Relaxed surfaces of CsSc17Hf5Se24S12 (P1)

Miller indices refer to the conventional cell with roughly a = 10.0 Å, b = 10.0 Å, c = 14.6 Å, alpha = 78.7°, beta = 98.4°, gamma = 85.9°. A slab's termination, or an adsorbate's site, needn't be the most stable one. Unless it was free, the lattice is the bulk crystal's, which may come from another functional.

A (115) slab (4 Cs, 20 Hf, 48 S, 68 Sc and 96 Se atoms), relaxed in r2SCAN+rVV10 with the first 118 atoms held:
236
Lattice="13.6201 0 0 -3.2455 38.7253 0 0 0 24.6043" pbc="T T F"
S 5.773 28.671 10.846
Se 8.878 3.584 10.912
Hf 6.323 4.058 10.889
Sc 1.075 5.198 10.903
Se 12.034 5.743 10.906
Sc 9.366 6.186 10.87
Se 4.662 9.881 10.943
Sc 2.099 10.28 10.856
S -0.512 10.925 10.916
Se 7.848 11.958 10.914
Sc 5.274 12.432 10.93
Sc 11.478 16.586 10.879
S 1.39 21.485 10.923
Se 10.899 27.687 10.913
Sc 8.323 28.116 10.917
S 0.357 29.856 10.905
Sc 4.062 34.456 10.907
Se 1.437 34.943 10.907
Sc 7.267 36.489 10.904
Se 10.935 0.4 10.969
Sc 3.096 2.008 11.008
Se 0.481 2.616 10.988
Se 3.676 4.665 10.952
Hf 12.472 8.369 11.02
Se 2.502 12.972 10.962
Hf -0.262 13.557 10.972
S 10.99 14.093 10.968
Sc 8.333 14.483 11.014
S 5.772 15.013 10.968
Se 0.455 16.081 11.001
Se 8.829 17.177 10.961
Cs 3.571 18.271 11.008
Se 11.975 19.305 10.973
Se 6.717 20.382 10.952
Sc -1.148 22.009 10.96
S 9.803 22.384 10.96
Hf 7.437 22.948 11.021
Se 4.669 23.502 10.979
Sc 1.905 24.042 11.034
Se -0.673 24.529 11.033
S 7.681 25.502 11.048
Se 2.524 26.599 10.996
Se 8.77 30.76 11.031
Sc 6.129 31.239 11.039
Se 3.512 31.795 11.01
Hf 0.861 32.44 11.045
Se -1.695 32.887 11.04
Se 6.707 33.85 10.983
Se 9.867 36.048 10.988
S 4.721 36.953 10.979
S -0.786 38.249 10.991
Sc 10.277 38.702 11.027
Se 5.757 1.512 11.063
S 6.818 6.602 11.059
S 1.38 7.808 11.086
Se 9.926 8.803 11.061
Sc 9.319 19.902 11.08
Sc 5.097 26.204 11.103
Sc -2.216 30.267 11.082
Sc 8.917 3.45 13.512
Sc 4.676 9.757 13.535
S -1.029 21.842 13.502
Hf 9.895 35.954 13.544
Sc -0.681 38.082 13.525
Se 11.48 3.052 13.599
S 6.306 4.096 13.572
Se 1.046 5.129 13.57
Sc 12.092 5.603 13.586
Se 9.32 6.143 13.617
Hf 6.556 6.728 13.627
S 4.189 7.263 13.624
S 12.59 8.184 13.624
Se 2.027 10.347 13.616
Se 5.173 12.476 13.629
Se -0.085 13.553 13.608
S 8.208 14.656 13.579
Sc 5.67 15.179 13.616
S 3.002 15.555 13.615
Se 11.487 16.673 13.635
Se 4.098 20.858 13.569
Sc 1.521 21.287 13.573
S 7.175 23.026 13.561
Se -0.094 27.02 13.639
Sc 10.88 27.627 13.563
Se 8.255 28.114 13.563
Se 3.065 29.219 13.644
Sc 0.465 29.66 13.56
S -2.081 30.123 13.634
S 6.032 31.42 13.647
Se 0.888 32.296 13.625
Se 4.053 34.512 13.644
Se -1.17 35.48 13.568
Se 7.249 36.561 13.608
Sc 4.647 37.094 13.559
Se 1.987 37.639 13.562
S 8.199 0.978 13.742
Hf 5.67 1.539 13.676
Se 3.124 1.973 13.717
Sc 1.531 7.654 13.67
Se 7.273 9.251 13.657
Cs 10.389 11.441 13.664
Sc 2.518 13.073 13.736
Hf 0.635 16.119 13.677
Sc 8.723 17.212 13.69
Se 6.145 17.7 13.688
S 0.879 18.672 13.703
Se 9.342 19.769 13.651
Sc 4.602 23.437 13.738
Se 1.968 23.93 13.687
Sc -0.672 24.409 13.695
Se 10.33 24.966 13.666
Hf 7.679 25.611 13.701
Se 5.123 26.058 13.696
Sc 3.475 31.873 13.683
Se 9.329 33.408 13.719
Sc 6.669 33.904 13.664
S 10.39 38.498 13.714
Sc 11.915 19.375 13.758
Se 11.731 2.616 7.405
Se 9.551 33.032 7.523
Se 4.24 7.108 7.727
Se 0.063 27.376 7.735
Se 10.511 11.458 7.824
Se 0.981 18.886 7.91
Se 8.409 0.92 7.991
Se 7.344 9.504 7.958
Se 3.205 15.59 7.976
S -0.935 35.429 7.975
Se 1.928 10.523 8.14
S 6.306 17.697 8.129
S 4.241 20.935 8.089
Se 1.942 37.548 8.05
Se 3.104 1.942 8.239
Se 5.25 12.653 8.212
Se 11.363 16.744 8.244
Se 9.22 19.761 8.178
Se 2.053 23.923 8.203
Se 5.09 26.067 8.182
S 3.026 29.174 8.205
Se 4.09 34.569 8.234
Sc 3.615 4.68 8.334
Sc 7.946 11.927 8.345
S 8.119 14.648 8.34
Sc -1.442 19.337 8.336
Se 7.25 22.85 8.276
Cs 10.602 25.359 8.309
S 8.169 28.26 8.306
Se -2.043 30.267 8.309
Se 6.199 31.281 8.345
Sc 1.518 34.977 8.342
Hf 10.819 0.419 8.427
Sc 0.464 2.535 8.357
Se 6.297 4.204 8.354
S 1.129 5.02 8.433
S 9.184 6.48 8.406
Se 12.529 8.419 8.383
Sc 2.494 13.122 8.379
Sc 8.821 17.175 8.366
S -1.05 21.775 8.395
Sc 4.629 23.488 8.41
Sc 2.465 26.763 8.437
Sc 5.72 28.778 8.419
Sc 8.792 30.759 8.403
S 0.861 32.299 8.356
Sc -1.711 33.022 8.443
S 7.138 36.705 8.353
Se -3.191 38.555 8.38
Sc 6.603 6.853 8.481
Sc 9.828 8.831 8.452
Hf -0.635 10.981 8.481
S -0.024 13.441 8.463
Hf 6.572 20.346 8.463
Sc 1.436 21.326 8.469
Hf 0.603 29.755 8.511
Sc 4.61 37.166 8.486
Sc -0.579 37.843 8.514
Hf 5.629 15.298 8.563
Sc 12.513 8.352 16.121
Sc 8.409 14.388 16.082
S 0.405 16.171 16.133
Hf 1.031 18.691 16.144
Sc 4.152 20.807 16.146
Sc 7.378 22.779 16.123
Sc -2.222 30.395 16.089
Sc 6.094 31.219 16.129
Hf 10.152 38.59 16.111
Sc 8.3 0.87 16.176
S 5.816 1.418 16.221
Sc 11.537 2.876 16.163
Sc 9.353 6.173 16.195
S 1.381 7.867 16.192
Hf 7.402 9.368 16.16
Sc 5.222 12.481 16.232
S 5.846 14.966 16.199
Sc 11.488 16.476 16.233
S 4.817 23.159 16.211
S -0.754 24.639 16.195
Sc -0.123 27.089 16.245
Hf 3.183 29.259 16.181
Hf 9.239 33.345 16.22
Sc -1.127 35.341 16.169
Sc 1.935 37.559 16.207
Cs 3.354 4.368 16.317
Se 6.738 6.783 16.321
Sc 1.816 10.322 16.257
Sc 6.061 17.718 16.273
Se 1.475 21.193 16.266
Sc 10.365 24.909 16.272
Se 7.709 25.414 16.259
Se 0.345 29.843 16.25
S 3.614 31.699 16.26
S 9.882 36.04 16.265
Se 4.543 37.121 16.291
Se -0.832 38.089 16.311
S 10.964 0.468 16.38
Se 8.915 3.57 16.418
Se 11.944 5.726 16.366
Se 4.736 9.857 16.388
Se 2.64 12.872 16.357
Se 8.764 17.022 16.357
Se 10.897 27.733 16.399
Se 6.726 33.859 16.436
S 9.746 8.681 16.517
S 7.674 11.844 16.493
Se -1.548 19.085 16.465
Se 10.839 14.032 16.59
Se 8.818 30.853 16.557
Se -0.621 10.762 16.67
Se 6.646 20.126 16.681
Se 5.594 28.769 16.66
S -1.988 32.96 16.739
Se 3.498 18.136 16.761
Se 9.764 22.49 16.842
Se 0.307 2.253 16.875
Se 1.277 35.239 16.902
Se 2.208 27.16 17.327
